Relaxed structures: SrZnAsI

In SrZnAsI, every Sr atom was replaced by Ca, Ba or Pb. Each began in the structure of SrZnAsI, and the atoms and the lattice relaxed within its symmetry.

CaZnAsI (Pmm2), held on the lattice of SrZnAsI, relaxed in PBEsol (VASP):
{"group": "Pmm2", "cell": {"a": 4.329, "b": 5.12, "c": 6.701}, "sites": [["As", "1c", 0.5, 0, 0.339], ["Ca", "1d", 0.5, 0.5, 0.1331], ["I", "1b", 0, 0.5, 0.8084], ["Zn", "1a", 0, 0, 0.4833]]}
